Relaxed crystal structures

Zr10Al6O (P-31m), relaxed in r2SCAN:
{"group": "P-31m", "cell": {"a": 8.261, "c": 5.577}, "sites": [["Zr", "2c", "1/3", "2/3", 0], ["Zr", "2d", "1/3", "2/3", 0.5], ["Zr", "6k", 0.2329, 0, 0.2461], ["Al", "6k", 0.3987, 0, 0.746], ["O", "1a", 0, 0, 0]]}

Zr2Fe3Ge (P63/mmc), relaxed in PBEsol:
{"group": "P6_3/mmc", "cell": {"a": 4.949, "c": 8.047}, "sites": [["Zr", "4f", "1/3", "2/3", 0.0659], ["Fe", "6h", 0.8272, 0.6544, 0.25], ["Ge", "2a", 0, 0, 0]]}

ZrMnFe (Cmcm), relaxed in r2SCAN:
{"group": "Cmcm", "cell": {"a": 5.064, "b": 8.723, "c": 8.305}, "sites": [["Zr", "8f", 0, 0.3308, 0.0642], ["Fe", "4a", 0, 0, 0], ["Fe", "4c", 0, 0.8387, 0.25], ["Mn", "8g", 0.2536, 0.0838, 0.25]]}
